Relaxed structures: Fm-3m PbTe(111) on Fm-3m PbF2(111)

6 cells of PbTe(111) on 8 of PbF2(111), with [1-21] along [10-1]; the film is strained by +4.6% and +4.6% in the plane and −5.6% along its normal. The learned potential PET-MAD placed the film on the substrate, for up to three pairs of terminations. DFT then relaxed up to 6 Å on each side of the interface, with the rest of the substrate held and the rest of the film rigid, and the same atoms of each slab alone.

The interface (96 F, 84 Pb and 36 Te atoms), relaxed in r2SCAN+rVV10:
216
Lattice="8.335 0 0 0 14.4366 0 0 0 56" pbc="T T F"
F 4.166 0.006 7.324
F 8.334 0.006 7.324
F 2.083 3.616 7.324
F 6.25 3.616 7.324
F 4.166 7.225 7.324
F 8.334 7.225 7.324
F 2.083 10.834 7.324
F 6.25 10.834 7.324
Pb 2.077 1.208 7.987
Pb 6.245 1.208 7.987
Pb 4.161 4.817 7.987
Pb 8.328 4.817 7.987
Pb 2.077 8.426 7.987
Pb 6.245 8.426 7.987
Pb 4.161 12.036 7.987
Pb 8.328 12.036 7.987
F -0.001 2.412 8.913
F 4.167 2.412 8.913
F 2.083 6.021 8.913
F 6.25 6.021 8.913
F -0.001 9.63 8.913
F 4.167 9.63 8.913
F 2.083 13.24 8.913
F 6.25 13.24 8.913
F 2.085 1.206 10.448
F 6.253 1.206 10.448
F 0.001 4.815 10.448
F 4.169 4.815 10.448
F 2.085 8.425 10.448
F 6.253 8.425 10.448
F 0.001 12.034 10.448
F 4.169 12.034 10.448
Pb 4.164 2.409 11.374
Pb 8.332 2.409 11.374
Pb 2.08 6.019 11.374
Pb 6.248 6.019 11.374
Pb 4.164 9.628 11.374
Pb 8.332 9.628 11.374
Pb 2.08 13.237 11.374
Pb 6.248 13.237 11.374
F 0 0 12.244
F 4.168 0 12.244
F 2.084 3.609 12.244
F 6.251 3.609 12.244
F 0 7.218 12.244
F 4.168 7.218 12.244
F 2.084 10.828 12.244
F 6.251 10.828 12.244
F 0 2.406 13.945
F 4.168 2.406 13.945
F 2.084 6.015 13.945
F 6.251 6.015 13.945
F 0 9.624 13.945
F 4.168 9.624 13.945
F 2.084 13.234 13.945
F 6.251 13.234 13.945
Pb 0 0 14.796
Pb 4.168 0 14.796
Pb 2.084 3.609 14.796
Pb 6.251 3.609 14.796
Pb 0 7.218 14.796
Pb 4.168 7.218 14.796
Pb 2.084 10.828 14.796
Pb 6.251 10.828 14.796
F 2.084 1.203 15.647
F 6.251 1.203 15.647
F 0 4.812 15.647
F 4.168 4.812 15.647
F 2.084 8.421 15.647
F 6.251 8.421 15.647
F 0 12.031 15.647
F 4.168 12.031 15.647
F 0 0 17.348
F 4.168 0 17.348
F 2.084 3.609 17.348
F 6.251 3.609 17.348
F 0 7.218 17.348
F 4.168 7.218 17.348
F 2.084 10.828 17.348
F 6.251 10.828 17.348
Pb 2.084 1.203 18.199
Pb 6.251 1.203 18.199
Pb 0 4.812 18.199
Pb 4.168 4.812 18.199
Pb 2.084 8.421 18.199
Pb 6.251 8.421 18.199
Pb 0 12.031 18.199
Pb 4.168 12.031 18.199
F 0 2.406 19.049
F 4.168 2.406 19.049
F 2.084 6.015 19.049
F 6.251 6.015 19.049
F 0 9.624 19.049
F 4.168 9.624 19.049
F 2.084 13.234 19.049
F 6.251 13.234 19.049
F 2.084 1.203 20.751
F 6.251 1.203 20.751
F 0 4.812 20.751
F 4.168 4.812 20.751
F 2.084 8.421 20.751
F 6.251 8.421 20.751
F 0 12.031 20.751
F 4.168 12.031 20.751
Pb 4.176 2.403 21.61
Pb 8.322 2.388 21.608
Pb 2.069 6.04 21.576
Pb 6.271 6 21.595
Pb 4.179 9.637 21.586
Pb 8.318 9.612 21.597
Pb 2.082 13.247 21.599
Pb 6.258 13.229 21.62
F 4.182 0 22.501
F 8.332 -0.001 22.539
F 2.077 3.633 22.473
F 4.187 7.209 22.464
F 8.32 7.218 22.501
F 2.07 10.83 22.467
F 6.255 3.595 22.591
F 6.254 10.832 22.556
F 0.04 9.596 24.045
F 4.155 9.62 24.042
F 0.034 2.384 24.07
F 4.111 2.379 24.068
F 2.064 6.03 24.052
F 6.234 6.032 24.074
F 6.242 13.214 24.073
F 2.092 13.267 24.055
Pb 2.053 3.708 24.873
Pb 4.247 7.197 24.881
Pb 2.058 10.81 24.884
Pb 4.204 0.004 24.977
Pb 8.316 0.002 25.023
Pb 6.256 3.574 25.036
Pb 8.274 7.231 25.032
Pb 6.261 10.829 25.026
F 4.157 4.827 25.466
F 8.329 4.817 25.523
F 0.024 12.017 25.478
F 6.238 1.205 25.564
F 6.223 8.392 25.572
F 4.219 12.028 25.59
F 2.031 8.499 25.743
F 2.059 1.112 25.827
Pb 2.552 12.322 27.938
Pb 2.752 2.493 27.956
Pb 2.753 7.467 27.982
Te 0.065 7.418 29.12
Te 0.065 2.56 29.174
Te 4.048 9.971 29.182
Te 4.119 0.128 29.255
Te 4.177 4.963 29.344
Te 8.247 12.256 29.322
Pb 1.307 4.981 30.862
Pb 1.237 9.867 30.923
Pb 1.211 0.185 30.973
Pb 5.454 2.667 31.192
Pb 5.443 7.339 31.184
Pb 5.503 12.192 31.231
Te 6.877 0.19 32.849
Te 6.888 5.024 32.813
Te 2.8 7.42 32.829
Te 6.874 9.801 32.834
Te 2.795 2.604 32.854
Te 2.766 12.21 32.862
Pb 4.112 0.192 34.61
Pb 8.28 2.598 34.61
Pb 4.112 5.004 34.61
Pb 8.28 7.41 34.61
Pb 4.112 9.816 34.61
Pb 8.28 12.223 34.61
Te 1.334 0.192 36.384
Te 5.502 2.598 36.384
Te 1.334 5.004 36.384
Te 5.502 7.41 36.384
Te 1.334 9.816 36.384
Te 5.502 12.223 36.384
Pb 6.891 0.192 38.158
Pb 2.723 2.598 38.158
Pb 6.891 5.004 38.158
Pb 2.723 7.41 38.158
Pb 6.891 9.816 38.158
Pb 2.723 12.223 38.158
Te 4.112 0.192 39.932
Te 8.28 2.598 39.932
Te 4.112 5.004 39.932
Te 8.28 7.41 39.932
Te 4.112 9.816 39.932
Te 8.28 12.223 39.932
Pb 1.334 0.192 41.706
Pb 5.502 2.598 41.706
Pb 1.334 5.004 41.706
Pb 5.502 7.41 41.706
Pb 1.334 9.816 41.706
Pb 5.502 12.223 41.706
Te 6.891 0.192 43.479
Te 2.723 2.598 43.479
Te 6.891 5.004 43.479
Te 2.723 7.41 43.479
Te 6.891 9.816 43.479
Te 2.723 12.223 43.479
Pb 4.203 0.195 45.127
Pb 4.203 5.008 45.127
Pb 4.203 9.82 45.127
Pb 0.024 2.598 45.418
Pb 0.024 7.41 45.418
Pb 0.024 12.222 45.418
Te 1.201 0.189 47.104
Te 5.611 2.597 47.107
Te 1.201 5.001 47.104
Te 5.611 7.409 47.107
Te 1.201 9.814 47.104
Te 5.611 12.222 47.107
Pb 6.962 0.193 48.535
Pb 6.962 5.005 48.535
Pb 6.962 9.817 48.535

The strained slab of Fm-3m PbTe(111) alone (36 Pb and 36 Te atoms), relaxed in r2SCAN+rVV10:
72
Lattice="8.335 0 0 0 14.4366 0 0 0 34.56" pbc="T T F"
Pb 2.641 2.598 6.989
Pb 2.641 7.409 6.989
Pb 2.641 12.222 6.989
Te 4.029 0.192 8.354
Te 0.072 2.599 8.41
Te 4.03 5.003 8.354
Te 0.072 7.41 8.41
Te 4.029 9.815 8.354
Te 0.072 12.223 8.41
Pb 1.284 0.192 10.07
Pb 1.284 5.004 10.07
Pb 1.284 9.816 10.07
Pb 5.442 2.599 10.328
Pb 5.441 7.412 10.327
Pb 5.441 12.223 10.327
Te 6.851 0.191 11.953
Te 2.807 2.597 12.009
Te 6.851 5.004 11.953
Te 2.807 7.409 12.01
Te 6.85 9.816 11.953
Te 2.807 12.221 12.01
Pb 4.116 0.191 13.764
Pb 8.284 2.597 13.764
Pb 4.116 5.003 13.764
Pb 8.284 7.41 13.764
Pb 4.116 9.816 13.764
Pb 8.284 12.222 13.764
Te 1.338 0.191 15.537
Te 5.505 2.597 15.537
Te 1.338 5.003 15.537
Te 5.505 7.41 15.537
Te 1.338 9.816 15.537
Te 5.505 12.222 15.537
Pb 6.894 0.191 17.311
Pb 2.727 2.597 17.311
Pb 6.894 5.003 17.311
Pb 2.727 7.41 17.311
Pb 6.894 9.816 17.311
Pb 2.727 12.222 17.311
Te 4.116 0.191 19.085
Te 8.284 2.597 19.085
Te 4.116 5.003 19.085
Te 8.284 7.41 19.085
Te 4.116 9.816 19.085
Te 8.284 12.222 19.085
Pb 1.338 0.191 20.859
Pb 5.505 2.597 20.859
Pb 1.338 5.003 20.859
Pb 5.505 7.41 20.859
Pb 1.338 9.816 20.859
Pb 5.505 12.222 20.859
Te 6.894 0.191 22.633
Te 2.727 2.597 22.633
Te 6.894 5.003 22.633
Te 2.727 7.41 22.633
Te 6.894 9.816 22.633
Te 2.727 12.222 22.633
Pb 4.207 0.195 24.281
Pb 4.207 5.007 24.281
Pb 4.207 9.819 24.281
Pb 0.027 2.597 24.572
Pb 0.027 7.409 24.572
Pb 0.027 12.221 24.572
Te 1.205 0.188 26.257
Te 5.615 2.596 26.26
Te 1.205 5.001 26.257
Te 5.615 7.409 26.26
Te 1.205 9.813 26.257
Te 5.615 12.221 26.26
Pb 6.965 0.192 27.688
Pb 6.965 5.004 27.688
Pb 6.965 9.817 27.688
